Relaxed crystal structures

Li2SnF6 (P42/mnm), relaxed in r2SCAN:
{"group": "P4_2/mnm", "cell": {"a": 4.695, "c": 9.133}, "sites": [["Li", "4e", 0, 0, 0.3386], ["Sn", "2a", 0, 0, 0], ["F", "4f", 0.2981, 0.2981, 0], ["F", "8j", 0.3022, 0.3022, 0.3387]]}

Cs2SiF6 (Fm-3m), relaxed in r2SCAN:
{"group": "Fm-3m", "cell": {"a": 8.885}, "sites": [["Cs", "8c", 0.25, 0.25, 0.25], ["Si", "4a", 0, 0, 0], ["F", "24e", 0.1913, 0, 0]]}

Li2GeF6 (P42/mnm), relaxed in r2SCAN:
{"group": "P4_2/mnm", "cell": {"a": 4.559, "c": 8.756}, "sites": [["Li", "4e", 0, 0, 0.3383], ["Ge", "2a", 0, 0, 0], ["F", "4f", 0.2804, 0.2804, 0], ["F", "8j", 0.3096, 0.3096, 0.3492]]}

Cs2CF6 (P-4), relaxed in r2SCAN:
{"group": "P-4", "cell": {"a": 4.175, "c": 11.101}, "sites": [["Cs", "2g", 0, 0.5, 0.1383], ["C", "1b", 0, 0, 0.5], ["F", "2g", 0, 0.5, 0.8769], ["F", "4h", 0.1814, 0.1844, 0.431]]}

Rb2CF6 (P-4), relaxed in r2SCAN:
{"group": "P-4", "cell": {"a": 3.954, "c": 10.432}, "sites": [["Rb", "2g", 0, 0.5, 0.1354], ["C", "1b", 0, 0, 0.5], ["F", "2g", 0, 0.5, 0.872], ["F", "4h", 0.1906, 0.1946, 0.4263]]}

Rb2CF6 (I-42m), relaxed in r2SCAN:
{"group": "I-42m", "cell": {"a": 3.954, "c": 20.51}, "sites": [["Rb", "4e", 0, 0, 0.3192], ["C", "2a", 0, 0, 0], ["F", "4e", 0, 0, 0.1856], ["F", "8i", 0.193, 0.193, 0.0373]]}

Rb2CF6 (I-42m), relaxed in PBE:
{"group": "I-42m", "cell": {"a": 4.047, "c": 23.27}, "sites": [["Rb", "4e", 0, 0, 0.3116], ["C", "2a", 0, 0, 0], ["F", "4e", 0, 0, 0.1922], ["F", "8i", 0.1899, 0.1899, 0.0334]]}

Rb2CF6 (P-421m), relaxed in r2SCAN:
{"group": "P-42_1m", "cell": {"a": 3.986, "c": 19.723}, "sites": [["Rb", "2c", 0, 0.5, 0.0708], ["Rb", "2c", 0, 0.5, 0.7859], ["C", "2c", 0, 0.5, 0.4027], ["F", "2c", 0, 0.5, 0.211], ["F", "2c", 0, 0.5, 0.927], ["F", "4e", 0.1915, 0.6915, 0.3639], ["F", "4e", 0.3087, 0.8087, 0.5583]]}

Rb2CF6 (I-42m), relaxed in r2SCAN:
{"group": "I-42m", "cell": {"a": 3.951, "c": 21.417}, "sites": [["Rb", "4e", 0, 0, 0.1841], ["C", "2a", 0, 0, 0], ["F", "4e", 0, 0, 0.3126], ["F", "8i", 0.1926, 0.1926, 0.036]]}
